Relaxed point defects in AgCd2AlS4 (I-42m)

Each is one defect in a periodic cell, named by the atoms that it adds and removes. Nearby atoms may have rearranged, and its site needn't be the most stable one. Unless it was free, the lattice is the bulk crystal's, which may come from another functional.

Cd in place of one Al atom (Ag6Al5Cd13S24, charge -1), loosely relaxed in r2SCAN:
48
Lattice="2.9088 -8.7265 -5.4987 2.9088 8.7265 -5.4987 8.7265 -2.9088 5.4987" pbc="T T T"
Cd 5.781 -2.93 -8.301
S 4.338 -1.472 -6.912
S 7.29 1.464 -6.913
S 7.115 -4.444 -6.764
S 10.307 -1.318 -6.811
S 4.518 4.49 -6.788
Al 5.81 -5.769 -5.501
Ag 8.757 -2.906 -5.519
Ag 14.514 -2.931 -5.459
Cd 5.816 -0.009 -5.501
Al 11.6 -0.009 -5.507
Ag 2.932 2.954 -5.498
Al 5.827 5.795 -5.494
S 7.173 -7.119 -4.308
S 10.285 -4.525 -4.282
S 4.502 -4.434 -4.249
S 12.921 -1.312 -4.235
S 10.306 1.306 -4.212
S 7.136 4.485 -4.206
S 4.504 7.116 -4.242
S 7.289 -1.47 -4.08
S 4.352 1.452 -4.073
Cd 5.838 -8.695 -2.819
Cd 2.933 -5.806 -2.81
Cd 8.713 -5.816 -2.774
Cd 11.598 -2.94 -2.792
Cd 5.857 -2.944 -2.693
Cd 8.768 -0.053 -2.697
Cd 2.893 0.029 -2.667
Cd 5.788 2.928 -2.699
Cd 11.632 2.887 -2.742
S 10.001 -7.43 -1.293
S 7.42 1.582 -1.296
S 10.046 4.221 -1.268
S 7.465 -4.258 -1.216
S 4.236 -1.61 -1.25
S 10.111 -1.611 -1.217
S 1.535 1.609 -1.198
Ag 5.837 -5.796 0.008
Ag 11.553 -5.845 -0.039
Al 8.779 -2.922 0.031
Ag 5.852 -0.022 -0.043
Al 8.715 2.893 -0.016
S 10.012 1.553 1.231
S 10.064 -4.236 1.334
S 7.424 -1.601 1.269
Cd 5.825 -2.914 2.74
Cd 8.727 -0.003 2.76

Al in place of one S atom (Ag6Al7Cd12S23, charge +1), relaxed in r2SCAN:
48
Lattice="2.9088 -8.7265 -5.4987 2.9088 8.7265 -5.4987 8.7265 -2.9088 5.4987" pbc="T T T"
Cd 5.796 -2.834 -8.243
S 10.161 -1.194 -6.942
S 4.622 4.283 -6.87
S 7.188 -4.4 -6.839
S 4.572 -1.201 -6.729
Al 7.244 1.509 -6.404
Al 5.865 -5.725 -5.614
Ag 8.776 -2.853 -5.546
Al 5.795 5.716 -5.548
Ag 2.948 2.952 -5.445
Al 5.718 -0.035 -5.13
S 7.247 -7.051 -4.429
S 4.545 -4.359 -4.402
S 10.363 -4.421 -4.27
S 12.884 -1.319 -4.304
S 10.226 1.215 -4.256
S 7.1 4.362 -4.258
S 4.508 7.096 -4.293
S 7.136 -1.448 -4.105
S 4.28 1.257 -4.009
Cd 3.115 -5.91 -3.09
Cd 5.723 -8.463 -3.04
Cd 8.782 -5.798 -2.852
Cd 5.783 -3.003 -2.666
Cd 11.641 -2.876 -2.703
Cd 11.644 2.746 -2.728
Cd 5.761 2.808 -2.689
Cd 8.645 5.807 -2.737
Cd 2.723 -0.101 -2.561
Cd 8.687 -0.106 -2.647
S 10.022 -7.381 -1.306
S 7.484 -4.257 -1.285
S 7.434 1.584 -1.254
S 10.06 4.198 -1.341
S 4.22 -1.653 -1.224
S 10.089 -1.594 -1.172
S 1.517 1.646 -1.206
Al 8.671 -8.737 -0.125
Ag 11.604 -5.71 -0.112
Ag 5.888 -0.081 -0.048
Al 8.75 2.929 -0.005
Ag 11.582 5.775 0.006
Al 8.752 -2.934 0.052
Ag 6.061 -5.646 0.254
S 10.005 -4.319 1.317
S 7.388 -1.642 1.3
S 10.059 1.619 1.281
Cd 8.713 0.011 2.72

Al in place of one S atom (Ag6Al7Cd12S23, charge +3), loosely relaxed in r2SCAN:
48
Lattice="2.9088 -8.7265 -5.4987 2.9088 8.7265 -5.4987 8.7265 -2.9088 5.4987" pbc="T T T"
Cd 5.832 -2.868 -8.22
S 10.286 -1.442 -6.872
S 4.587 -1.211 -6.781
S 4.615 4.238 -6.762
S 7.144 -4.406 -6.728
Al 5.992 2.676 -5.664
Ag 2.963 -2.879 -5.581
Al 5.829 -5.775 -5.538
Al 5.862 0.054 -5.473
Ag 8.763 -2.933 -5.433
S 7.201 -7.015 -4.253
S 10.374 -4.503 -4.266
S 4.606 -4.37 -4.275
S 12.884 -1.424 -4.349
S 7.209 -1.259 -4.291
S 10.246 1.197 -4.349
S 7.018 4.29 -4.306
S 4.488 7.084 -4.313
S 4.56 1.42 -4.136
Cd 2.806 -5.668 -3.329
Cd 6.214 -8.97 -3.201
Cd 8.827 -5.772 -2.735
Cd 11.629 -2.944 -2.735
Cd 5.937 -2.823 -2.748
Cd 8.771 -0.073 -2.716
Cd 2.804 -0.027 -2.667
Cd 8.906 5.715 -2.649
Cd 5.849 2.857 -2.343
S 10.064 -7.424 -1.275
S 7.396 -4.268 -1.283
S 4.249 -1.602 -1.288
S 10.166 4.071 -1.269
S 10.052 -1.667 -1.249
S 7.501 1.47 -1.177
S 1.576 1.622 -1.249
Al 8.698 -8.795 -0.144
Ag 5.862 -5.897 -0.072
Al 2.914 -2.919 -0.073
Al 8.722 -2.973 0.016
Ag 11.452 -0.086 0.089
Ag 5.789 -0.019 0.071
Al 8.79 2.844 0.055
S 10.09 -4.295 1.266
S 7.375 -1.656 1.262
S 10.092 1.574 1.362
Cd 8.626 -5.899 2.536
Cd 8.692 -0.033 2.721
Ag 8.745 -2.931 5.411

Al in place of one S atom (Ag6Al7Cd12S23, charge +5), loosely relaxed in r2SCAN:
48
Lattice="2.9088 -8.7265 -5.4987 2.9088 8.7265 -5.4987 8.7265 -2.9088 5.4987" pbc="T T T"
Al 5.58 -0.262 -9.433
Cd 5.852 -3.28 -8.103
S 4.887 -0.956 -7.317
S 7.268 -4.613 -6.676
S 4.433 4.527 -6.708
S 10.332 -1.485 -6.621
Al 11.626 -0.03 -5.532
Ag 2.902 2.941 -5.477
Al 5.849 -5.787 -5.409
Ag 8.696 -3.012 -5.406
Al 5.638 -0.223 -5.291
S 4.635 -4.238 -4.3
S 7.198 -1.311 -4.267
S 4.503 1.339 -4.316
S 10.33 1.248 -4.211
S 7.057 4.476 -4.226
S 7.162 -7.035 -4.106
S 10.32 -4.494 -4.14
S 13.003 -1.31 -4.013
S 4.493 7.125 -4.047
Cd 2.785 -5.214 -3.047
Cd 6.373 -8.984 -2.947
Cd 2.991 0.038 -2.701
Cd 8.692 0.066 -2.686
Cd 5.877 2.814 -2.725
Cd 8.681 5.712 -2.734
Cd 8.769 -5.774 -2.609
Cd 11.288 -2.851 -2.583
Cd 5.907 -2.799 -2.583
S 1.656 1.691 -1.278
S 10.061 -7.455 -1.224
S 7.439 -4.191 -1.201
S 4.256 -1.501 -1.166
S 7.388 1.569 -1.175
S 10.034 4.163 -1.17
S 9.969 -1.453 -1.122
Al 2.933 -2.901 -0.06
Al 8.696 -2.853 0.087
Al 8.674 2.857 0.131
Ag 5.831 0.05 0.186
Ag 11.369 -5.935 0.274
Ag 6.124 -5.524 0.45
S 10.066 1.567 1.309
S 10.07 -4.149 1.351
S 7.347 -1.615 1.39
Cd 8.713 -5.821 2.71
Cd 8.693 0.027 2.722
Ag 8.698 -2.833 4.536

Al in place of one S atom (Ag6Al7Cd12S23, charge -1, atomic moments summing to 0.9 μB), loosely relaxed in r2SCAN:
48
Lattice="2.9088 -8.7265 -5.4987 2.9088 8.7265 -5.4987 8.7265 -2.9088 5.4987" pbc="T T T"
Cd 5.804 -2.808 -8.24
S 7.175 -4.434 -6.855
S 10.226 -1.252 -6.888
S 4.574 4.398 -6.836
S 4.439 -1.328 -6.712
Al 7.263 1.457 -6.523
Al 5.859 -5.735 -5.582
Al 11.568 -0.028 -5.57
Ag 14.518 -2.927 -5.452
Ag 8.709 -2.813 -5.534
Ag 3.004 2.932 -5.464
Al 5.788 5.735 -5.496
Al 5.747 -0.047 -5.305
S 7.236 -7.092 -4.433
S 4.506 -4.401 -4.388
S 10.335 -4.438 -4.274
S 12.904 -1.306 -4.293
S 4.507 7.117 -4.278
S 10.304 1.269 -4.208
S 7.136 4.464 -4.194
S 7.062 -1.465 -4.082
S 4.328 1.224 -4.051
Cd 5.682 -8.448 -2.902
Cd 3.139 -5.975 -2.912
Cd 8.738 -5.817 -2.856
Cd 8.695 -0.077 -2.759
Cd 5.791 2.835 -2.775
Cd 5.75 -3.066 -2.651
Cd 11.67 -2.874 -2.731
Cd 11.642 2.807 -2.692
Cd 8.683 5.836 -2.713
Cd 2.79 -0.084 -2.571
S 9.986 -7.417 -1.328
S 7.534 -4.226 -1.281
S 7.443 1.588 -1.289
S 10.056 4.223 -1.297
S 4.227 -1.656 -1.208
S 10.098 -1.554 -1.217
S 1.534 1.639 -1.221
Ag 11.501 -5.804 -0.077
Ag 5.903 -0.076 -0.068
Al 8.789 -2.898 0.032
Al 8.736 2.927 -0.01
Ag 5.985 -5.694 0.065
S 10.013 -4.269 1.335
S 7.423 -1.619 1.29
S 10.062 1.617 1.267
Cd 8.733 0.026 2.729

Al in place of one S atom (Ag6Al7Cd12S23, charge -3), loosely relaxed in r2SCAN:
48
Lattice="2.9088 -8.7265 -5.4987 2.9088 8.7265 -5.4987 8.7265 -2.9088 5.4987" pbc="T T T"
Cd 5.825 -2.802 -8.21
Cd 5.99 2.603 -8.182
Cd 8.502 0.214 -8.142
S 7.166 -4.481 -6.841
S 10.294 -1.378 -6.824
S 4.522 4.526 -6.796
S 4.433 -1.313 -6.714
Al 7.338 1.533 -6.369
Al 5.83 -5.775 -5.562
Al 11.548 -0.047 -5.554
Ag 14.472 -2.914 -5.452
Ag 8.605 -2.744 -5.468
Ag 3.084 2.964 -5.442
Al 5.752 5.793 -5.438
Al 5.806 -0.026 -5.327
S 7.167 -7.157 -4.405
S 4.402 -4.511 -4.41
S 10.328 -4.467 -4.298
S 12.888 -1.301 -4.294
S 10.285 1.327 -4.28
S 4.464 7.166 -4.255
S 7.131 4.547 -4.163
S 6.886 -1.567 -3.976
S 4.317 1.206 -4.042
Cd 8.731 -5.905 -2.908
Cd 8.653 -0.091 -2.926
Cd 11.665 -2.875 -2.754
Cd 5.823 2.843 -2.841
Cd 11.628 2.798 -2.753
Cd 2.83 -0.121 -2.554
Cd 5.598 -3.334 -2.54
S 7.793 -4.078 -1.418
S 9.981 -7.446 -1.333
S 10.163 -1.426 -1.264
S 7.466 1.57 -1.326
S 10.07 4.199 -1.302
S 4.245 -1.663 -1.168
S 1.531 1.598 -1.243
Ag 6.049 -5.472 -0.389
Ag 11.525 -5.808 -0.107
Ag 5.894 -0.028 -0.065
Al 8.915 -2.803 0.005
Al 8.738 2.912 -0.032
S 10.045 -4.239 1.32
S 7.471 -1.599 1.255
S 10.062 1.629 1.28
Cd 8.751 0.027 2.74
Cd 5.838 -2.895 2.769

Al in place of one S atom (Ag6Al7Cd12S23, charge +2, atomic moments summing to 0.4 μB), relaxed in r2SCAN:
48
Lattice="2.9088 -8.7265 -5.4987 2.9088 8.7265 -5.4987 8.7265 -2.9088 5.4987" pbc="T T T"
Cd 5.803 -2.919 -8.252
S 7.146 -4.473 -6.802
S 4.488 -1.316 -6.784
S 10.236 -1.347 -6.813
S 4.486 4.4 -6.788
Al 7.376 1.571 -6.485
Al 5.824 -5.792 -5.563
Ag 8.71 -2.955 -5.501
Al 5.808 5.76 -5.548
Al 5.638 -0.129 -5.29
S 7.223 -7.044 -4.308
S 10.341 -4.456 -4.252
S 4.583 -4.4 -4.288
S 12.901 -1.34 -4.275
S 10.235 1.256 -4.264
S 7.107 4.383 -4.274
S 4.491 7.093 -4.272
S 7.16 -1.349 -4.211
S 4.39 1.303 -4.139
Cd 6.098 -8.854 -3.109
Cd 2.75 -5.532 -3.131
Cd 8.812 -5.792 -2.77
Cd 11.595 2.865 -2.752
Cd 8.714 5.756 -2.754
Cd 5.844 -2.892 -2.68
Cd 11.601 -2.894 -2.719
Cd 2.807 -0.039 -2.655
Cd 8.691 -0.046 -2.662
Cd 5.785 2.84 -2.686
S 10.032 -7.411 -1.268
S 7.492 -4.198 -1.303
S 10.053 4.207 -1.277
S 4.223 -1.61 -1.242
S 10.073 -1.573 -1.219
S 1.536 1.602 -1.224
S 7.405 1.577 -1.243
Al 8.685 -8.748 -0.078
Ag 11.612 -5.805 -0.013
Al 8.76 -2.894 0.042
Ag 5.839 -0.03 0.003
Al 8.73 2.906 0.013
Ag 11.607 5.79 -0.026
Ag 11.598 0.012 0.059
Ag 6.07 -5.611 0.186
S 10.031 -4.276 1.296
S 7.379 -1.62 1.288
S 10.031 1.59 1.292
Cd 8.706 -0.01 2.74

Al in place of one S atom (Ag6Al7Cd12S23, charge +4, atomic moments summing to 0.4 μB), relaxed in r2SCAN:
48
Lattice="2.9088 -8.7265 -5.4987 2.9088 8.7265 -5.4987 8.7265 -2.9088 5.4987" pbc="T T T"
Cd 5.882 -2.886 -8.268
S 10.27 -1.437 -6.881
S 4.561 -1.256 -6.834
S 4.624 4.216 -6.793
S 7.144 -4.415 -6.75
Ag 2.973 -2.911 -5.586
Al 5.845 -5.78 -5.54
Ag 8.798 -2.979 -5.485
Al 5.865 2.74 -5.54
Al 5.693 -0.212 -5.294
S 12.873 -1.407 -4.376
S 10.194 1.183 -4.383
S 4.493 7.094 -4.364
S 7.228 -7.016 -4.278
S 10.39 -4.51 -4.272
S 4.637 -4.355 -4.288
S 7.235 -1.345 -4.259
S 6.991 4.292 -4.271
S 4.587 1.405 -4.16
Cd 2.696 -5.51 -3.471
Cd 6.29 -9.029 -3.296
Cd 11.616 -2.917 -2.774
Cd 8.835 -5.776 -2.749
Cd 5.941 -2.89 -2.688
Cd 8.779 -0.075 -2.708
Cd 2.674 -0.112 -2.555
Cd 5.882 2.847 -2.271
S 10.058 -7.417 -1.276
S 7.453 -4.27 -1.263
S 10.086 -1.653 -1.26
S 4.261 -1.604 -1.286
S 1.561 1.661 -1.262
S 7.525 1.444 -1.162
S 10.204 4.065 -1.25
Al 8.679 -8.785 -0.167
Al 2.913 -2.927 -0.099
Al 8.76 -2.947 0.007
Ag 5.93 -5.704 0.13
Ag 5.801 -0.033 0.083
Ag 11.443 -0.049 0.053
Al 8.805 2.844 0.054
S 10.107 -4.309 1.24
S 7.398 -1.65 1.254
S 10.111 1.577 1.352
Cd 8.511 -5.834 2.427
Cd 8.685 0.004 2.699
Cd 6.109 -2.918 2.961
Ag 8.749 -2.894 5.396

Al in place of one S atom (Ag6Al7Cd12S23, charge -2, atomic moments summing to 0.4 μB), loosely relaxed in r2SCAN:
48
Lattice="2.9088 -8.7265 -5.4987 2.9088 8.7265 -5.4987 8.7265 -2.9088 5.4987" pbc="T T T"
Cd 6.018 2.38 -8.457
Cd 5.813 -2.768 -8.244
S 7.161 -4.427 -6.863
S 10.164 -1.217 -6.914
S 4.663 4.386 -6.815
S 4.381 -1.356 -6.705
Al 7.269 1.533 -6.393
Al 5.846 -5.722 -5.579
Al 11.507 -0.017 -5.582
Ag 8.671 -2.761 -5.522
Ag 3.046 2.979 -5.471
Ag 2.908 8.658 -5.481
Al 5.815 5.734 -5.45
Al 5.701 -0.022 -5.349
S 7.233 -7.089 -4.455
S 12.815 -1.404 -4.415
S 4.446 -4.499 -4.332
S 10.31 -4.442 -4.297
S 4.539 7.141 -4.251
S 7.207 4.482 -4.187
S 6.973 -1.472 -4.07
S 10.371 1.283 -4.135
S 4.309 1.237 -4.032
Cd 8.721 -5.826 -2.864
Cd 5.608 -8.289 -2.847
Cd 8.672 -0.077 -2.823
Cd 5.818 2.869 -2.813
Cd 11.636 -2.875 -2.731
Cd 8.669 5.872 -2.674
Cd 5.687 -3.136 -2.632
Cd 11.721 2.783 -2.624
Cd 2.806 -0.09 -2.546
S 9.961 -7.417 -1.326
S 7.626 -4.131 -1.324
S 7.438 1.584 -1.303
S 10.051 4.205 -1.316
S 4.243 -1.648 -1.18
S 10.118 -1.492 -1.214
S 1.529 1.647 -1.228
Ag 6.133 -5.738 -0.165
Ag 5.926 -0.075 -0.058
Ag 11.507 -5.858 -0.033
Al 8.728 2.928 -0.024
Al 8.839 -2.852 0.051
S 7.445 -1.609 1.315
S 10.06 1.639 1.269
S 10.028 -4.259 1.352
Cd 8.734 0.054 2.741

Al in place of one Ag atom (Ag5Al7Cd12S24, charge +2), loosely relaxed in r2SCAN:
48
Lattice="2.9088 -8.7265 -5.4987 2.9088 8.7265 -5.4987 8.7265 -2.9088 5.4987" pbc="T T T"
Cd 5.766 -2.914 -8.178
Cd 8.739 0.056 -8.175
Cd 5.854 2.904 -8.175
S 7.033 -4.59 -6.777
S 10.292 -1.377 -6.759
S 4.473 4.501 -6.76
S 4.493 -1.308 -6.736
S 7.143 1.33 -6.692
Ag 8.63 -2.966 -5.518
Ag 2.914 2.877 -5.503
Al 5.752 -5.872 -5.431
Al 5.807 -0.003 -5.441
Ag 8.731 2.926 -5.443
S 10.308 -4.478 -4.256
S 13.132 -1.509 -4.332
S 4.313 7.319 -4.32
S 7.135 -7.184 -4.249
S 4.448 -4.516 -4.218
S 7.126 -1.348 -4.211
S 10.398 1.24 -4.235
S 4.481 1.334 -4.192
S 7.054 4.58 -4.202
Cd 8.717 -5.821 -2.764
Cd 2.922 -0.056 -2.791
Cd 8.734 -0.026 -2.778
Cd 11.61 -2.968 -2.714
Cd 5.804 -2.927 -2.729
Cd 5.816 2.911 -2.727
S 10.066 -7.43 -1.29
S 7.393 -4.261 -1.267
S 10.072 -1.583 -1.293
S 7.541 1.693 -1.324
S 4.24 -1.545 -1.242
S 1.402 1.405 -1.17
S 10.235 4.408 -1.183
Al 8.768 -8.785 -0.065
Al 8.737 -2.915 -0.05
Ag 5.91 0.089 -0.078
Ag 11.627 -5.821 -0.016
Al 2.872 -2.853 -0.047
Al 8.788 2.96 0.051
S 10.046 -4.227 1.239
S 7.414 -1.573 1.199
S 10.089 1.59 1.269
Cd 8.78 -5.843 2.681
Cd 5.817 -2.842 2.672
Cd 8.691 0.007 2.682
Al 8.725 -2.912 5.494

Al in place of one Cd atom (Ag6Al7Cd11S24, charge +1), relaxed in r2SCAN:
48
Lattice="2.9088 -8.7265 -5.4987 2.9088 8.7265 -5.4987 8.7265 -2.9088 5.4987" pbc="T T T"
Ag 5.809 0.02 -10.925
Cd 8.755 -0.056 -8.263
Cd 5.818 -2.938 -8.244
Al 5.82 2.901 -8.246
S 6.988 1.413 -6.945
S 4.652 4.372 -6.935
S 4.485 -1.35 -6.754
S 7.069 -4.494 -6.67
S 10.367 -1.32 -6.721
Ag 2.93 -2.941 -5.452
Ag 8.732 -2.908 -5.497
Al 5.75 0.047 -5.521
Al 5.769 -5.883 -5.45
S 7.109 -1.276 -4.292
S 10.279 1.335 -4.262
S 4.514 7.064 -4.257
S 7.142 -7.156 -4.201
S 10.362 -4.47 -4.241
S 4.473 1.365 -4.225
S 7.148 4.451 -4.208
S 4.37 -4.652 -4.062
S 13.073 -1.164 -4.068
Cd 8.764 -5.798 -2.768
Cd 5.817 -2.876 -2.767
Cd 2.889 0.007 -2.759
Cd 8.695 0.001 -2.76
Cd 11.655 -2.912 -2.718
Cd 5.773 2.932 -2.677
Cd 8.751 5.798 -2.743
S 10.091 -7.394 -1.282
S 7.399 -4.227 -1.31
S 4.23 -1.583 -1.281
S 10.039 -1.582 -1.294
S 1.553 1.565 -1.254
S 7.414 1.607 -1.266
S 10.11 4.235 -1.245
Ag 5.781 -5.829 -0.082
Ag 11.659 0.014 -0.08
Al 8.768 -8.666 0.013
Al 2.971 -2.961 -0.021
Al 8.721 -2.912 -0.018
Ag 5.824 0.007 -0.011
Al 8.761 2.911 -0.002
S 10.087 1.565 1.238
S 10.047 -4.237 1.255
S 7.397 -1.598 1.253
Cd 8.716 -5.834 2.714
Cd 8.74 -0.012 2.709
